Relaxed surfaces of SrFeO3 (Pm-3m)

Miller indices refer to the conventional cell with roughly a = 3.8 Å. A slab's termination, or an adsorbate's site, needn't be the most stable one. Unless it was free, the lattice is the bulk crystal's, which may come from another functional.

A (100) slab (2 Fe, 6 O and 2 Sr atoms, net moment 8.1 μB), relaxed in r2SCAN with the first 5 atoms held:
10
Lattice="3.8291 0 0 0 3.8291 0 0 0 21.1437" pbc="T T F"
O 1.915 0 9.615
O 0 1.915 9.615
Fe 1.915 1.915 9.615
Sr 0 0 11.529
O 1.915 1.915 11.529
O 1.915 1.915 7.729
Sr 0 0 7.919
Fe 1.915 1.915 13.43
O 1.915 0 13.473
O 0 1.915 13.473

A (100) slab (2 Fe, 6 O and 2 Sr atoms, net moment 8 μB), relaxed in r2SCAN with the first 5 atoms held:
10
Lattice="3.8291 0 0 0 3.8291 0 0 0 21.1437" pbc="T T F"
O 1.915 1.915 6.479
Sr 0 0 6.669
O 1.915 0 8.365
O 0 1.915 8.365
Fe 1.915 1.915 8.365
O 1.915 1.915 10.235
Sr 0 0 10.42
O 1.915 0 12.22
O 0 1.915 12.22
Fe 1.915 1.915 12.177

A (100) slab with H added as an adsorbate (4 Fe, 1 H, 12 O and 4 Sr atoms, net moment 16.7 μB), relaxed in r2SCAN with the first 10 atoms held:
21
Lattice="3.8291 3.8291 0 -3.8291 3.8291 0 0 0 21.1437" pbc="T T F"
O -1.915 1.915 6.479
O 1.915 1.915 6.479
Sr 0 0 6.669
Sr 0 3.829 6.669
Fe -1.915 1.915 8.365
O 0 1.915 8.365
Fe 1.915 1.915 8.365
O -1.915 3.829 8.365
O 1.915 3.829 8.365
O 0 5.744 8.365
Sr 0 0.003 10.325
O -1.853 1.909 10.288
O 1.853 1.909 10.289
Sr 0 3.847 10.364
Fe -1.84 5.768 12.2
O 0 5.841 12.241
Fe 1.84 5.769 12.2
O -1.821 3.805 12.257
O 1.82 3.805 12.258
O 0 1.674 12.61
H -0.001 0.776 12.977

A (100) slab with CH3 added as an adsorbate (1 C, 4 Fe, 3 H, 12 O and 4 Sr atoms, net moment 16.7 μB), relaxed in r2SCAN with the first 10 atoms held:
24
Lattice="3.8291 3.8291 0 -3.8291 3.8291 0 0 0 21.1437" pbc="T T F"
O -1.915 1.915 6.479
O 1.915 1.915 6.479
Sr 0 0 6.669
Sr 0 3.829 6.669
Fe -1.915 1.915 8.365
O 0 1.915 8.365
Fe 1.915 1.915 8.365
O -1.915 3.829 8.365
O 1.915 3.829 8.365
O 0 5.744 8.365
O -1.829 1.915 10.291
O 1.827 1.915 10.287
Sr 0 3.831 10.38
Sr 0 7.656 10.38
O -1.917 3.841 12.243
O 1.912 3.817 12.243
Fe -1.834 5.744 12.17
O 0.001 5.744 12.221
Fe 1.836 5.744 12.172
O -0.007 1.915 12.625
C -0.018 1.915 14.047
H 0.472 1.013 14.43
H -1.047 1.915 14.436
H 0.472 2.816 14.43

A (100) slab with CH3 added as an adsorbate (1 C, 4 Fe, 3 H, 12 O and 4 Sr atoms, net moment 16.7 μB), relaxed in r2SCAN with the first 10 atoms held:
24
Lattice="3.8291 3.8291 0 -3.8291 3.8291 0 0 0 21.1437" pbc="T T F"
O -1.915 1.915 6.479
O 1.915 1.915 6.479
Sr 0 0 6.669
Sr 0 3.829 6.669
Fe -1.915 1.915 8.365
O 0 1.915 8.365
Fe 1.915 1.915 8.365
O -1.915 3.829 8.365
O 1.915 3.829 8.365
O 0 5.744 8.365
O -1.915 2.003 10.29
O -1.915 5.655 10.29
Sr 0.003 3.829 10.38
Sr 3.828 3.829 10.379
O -0.001 1.917 12.244
Fe 1.915 1.994 12.172
O 1.92 3.829 12.216
O -0.001 5.741 12.244
Fe 1.915 5.664 12.172
O -1.924 3.829 12.629
C -2.104 3.829 14.038
H -3.166 3.829 14.293
H -1.617 2.954 14.491
H -1.617 4.704 14.491

A (100) slab (4 Fe, 12 O and 4 Sr atoms, net moment 16.1 μB), relaxed in r2SCAN with the first 10 atoms held:
20
Lattice="3.8291 3.8291 0 -3.8291 3.8291 0 0 0 21.1437" pbc="T T F"
O -1.915 1.915 6.479
O 1.915 1.915 6.479
Sr 0 0 6.669
Sr 0 3.829 6.669
Fe -1.915 1.915 8.365
O 0 1.915 8.365
Fe 1.915 1.915 8.365
O -1.915 3.829 8.365
O 1.915 3.829 8.365
O 0 5.744 8.365
O -1.915 1.915 10.232
O 1.914 1.914 10.232
Sr 0.001 3.829 10.417
Sr 3.828 3.829 10.418
Fe -1.914 1.915 12.174
O 0 1.915 12.215
O -1.915 3.829 12.22
O 1.914 3.829 12.221
Fe -1.914 5.743 12.174
O 0 5.744 12.215
